Relaxed structures: Im-3m Mo(111) on R-3m CdCl2(0001)

3 cells of Mo(111) on 4 of CdCl2(0001), with [11-2] along [1-210]; the film is strained by −0.4% and −0.4% in the plane and +0.4% along its normal. The learned potential PET-MAD placed the film on the substrate, for up to three pairs of terminations. DFT then relaxed up to 6 Å on each side of the interface, with the rest of the substrate held and the rest of the film rigid, and the same atoms of each slab alone.

The interface (Cd16Cl32Mo39), relaxed in r2SCAN+rVV10:
87
Lattice="7.6803 0 0 -3.8401 6.6513 0 0 0 48" pbc="T T F"
Cl 1.917 1.107 7.442
Cl 5.757 1.107 7.442
Cl -0.003 4.432 7.442
Cl 3.837 4.432 7.442
Cd 1.918 3.325 8.885
Cd 5.758 3.325 8.885
Cd -0.002 6.651 8.885
Cd 3.838 6.651 8.885
Cl -0.003 2.217 10.321
Cl 3.838 2.217 10.321
Cl -1.923 5.542 10.321
Cl 1.918 5.542 10.321
Cl 0 0 13.282
Cl 3.84 0 13.282
Cl -1.92 3.326 13.282
Cl 1.92 3.326 13.282
Cd 0 2.217 14.722
Cd 3.84 2.217 14.722
Cd -1.92 5.543 14.722
Cd 1.92 5.543 14.722
Cl 1.92 1.109 16.161
Cl 5.76 1.109 16.161
Cl 0 4.434 16.161
Cl 3.84 4.434 16.161
Cl 0 2.217 19.074
Cl 3.84 2.217 19.074
Cl -1.92 5.543 19.074
Cl 1.92 5.543 19.074
Cd 1.92 1.109 20.514
Cd 5.76 1.109 20.514
Cd 0 4.434 20.514
Cd 3.84 4.434 20.514
Cl 0 0 21.953
Cl 3.84 0 21.953
Cl -1.92 3.326 21.953
Cl 1.92 3.326 21.953
Cl 1.925 1.102 24.794
Cl 5.759 1.096 24.796
Cl -0.002 4.429 24.797
Cl 3.842 4.428 24.85
Cd 7.655 0.018 26.221
Cd -1.884 3.327 26.222
Cd 1.912 3.281 26.222
Cd 0 6.644 26.202
Cl -0.003 2.204 27.813
Cl 3.949 2.19 27.763
Cl 1.847 5.45 27.762
Cl -1.955 5.64 27.762
Mo 5.071 2.205 30.198
Mo 1.315 4.473 30.197
Mo -2.525 6.591 30.199
Mo 0.011 2.212 30.941
Mo 3.85 4.428 30.984
Mo 0.009 6.646 30.986
Mo 6.415 0.002 31.763
Mo 2.556 2.212 31.763
Mo -1.263 4.415 31.763
Mo 5.13 2.212 32.72
Mo 1.293 4.431 32.721
Mo -2.55 6.645 32.721
Mo 0.01 2.211 33.596
Mo 3.851 4.429 33.612
Mo 0.01 6.647 33.61
Mo 2.57 2.214 34.522
Mo -1.267 4.43 34.522
Mo 2.572 6.649 34.524
Mo 5.131 2.213 35.433
Mo 1.29 4.43 35.433
Mo -2.55 6.647 35.433
Mo 0.011 2.212 36.389
Mo 3.852 4.429 36.389
Mo 0.011 6.646 36.389
Mo 2.572 2.212 37.283
Mo -1.268 4.429 37.283
Mo 2.572 6.646 37.283
Mo 5.133 2.21 38.182
Mo 1.293 4.427 38.182
Mo -2.547 6.644 38.182
Mo 0.012 2.211 39.18
Mo 3.853 4.428 39.18
Mo 0.012 6.645 39.18
Mo 2.572 2.212 39.913
Mo -1.268 4.429 39.913
Mo 2.572 6.646 39.913
Mo 5.133 2.209 40.633
Mo 1.293 4.426 40.633
Mo -2.547 6.644 40.633

The strained slab of Im-3m Mo(111) alone (Mo39), relaxed in r2SCAN+rVV10:
39
Lattice="7.6803 0 0 -3.8401 6.6513 0 0 0 24" pbc="T T F"
Mo 5.126 2.203 6.787
Mo 1.286 4.42 6.787
Mo -2.554 6.637 6.787
Mo 0.009 2.209 7.522
Mo 3.849 4.426 7.522
Mo 0.009 6.643 7.522
Mo 2.568 2.207 8.254
Mo -1.272 4.424 8.254
Mo 2.568 6.641 8.254
Mo 5.13 2.211 9.252
Mo 1.29 4.428 9.252
Mo -2.55 6.645 9.252
Mo 0.009 2.209 10.145
Mo 3.849 4.426 10.145
Mo 0.009 6.644 10.145
Mo 2.571 2.212 11.071
Mo -1.269 4.429 11.071
Mo 2.571 6.646 11.071
Mo 5.13 2.21 11.99
Mo 1.289 4.428 11.99
Mo -2.551 6.645 11.99
Mo 0.01 2.209 12.945
Mo 3.851 4.426 12.945
Mo 0.01 6.644 12.945
Mo 2.571 2.21 13.839
Mo -1.269 4.427 13.839
Mo 2.571 6.644 13.839
Mo 5.132 2.208 14.739
Mo 1.292 4.425 14.739
Mo -2.548 6.642 14.739
Mo 0.011 2.209 15.736
Mo 3.852 4.426 15.736
Mo 0.011 6.643 15.736
Mo 2.571 2.21 16.469
Mo -1.269 4.427 16.469
Mo 2.571 6.644 16.469
Mo 5.132 2.207 17.19
Mo 1.292 4.424 17.19
Mo -2.548 6.641 17.19
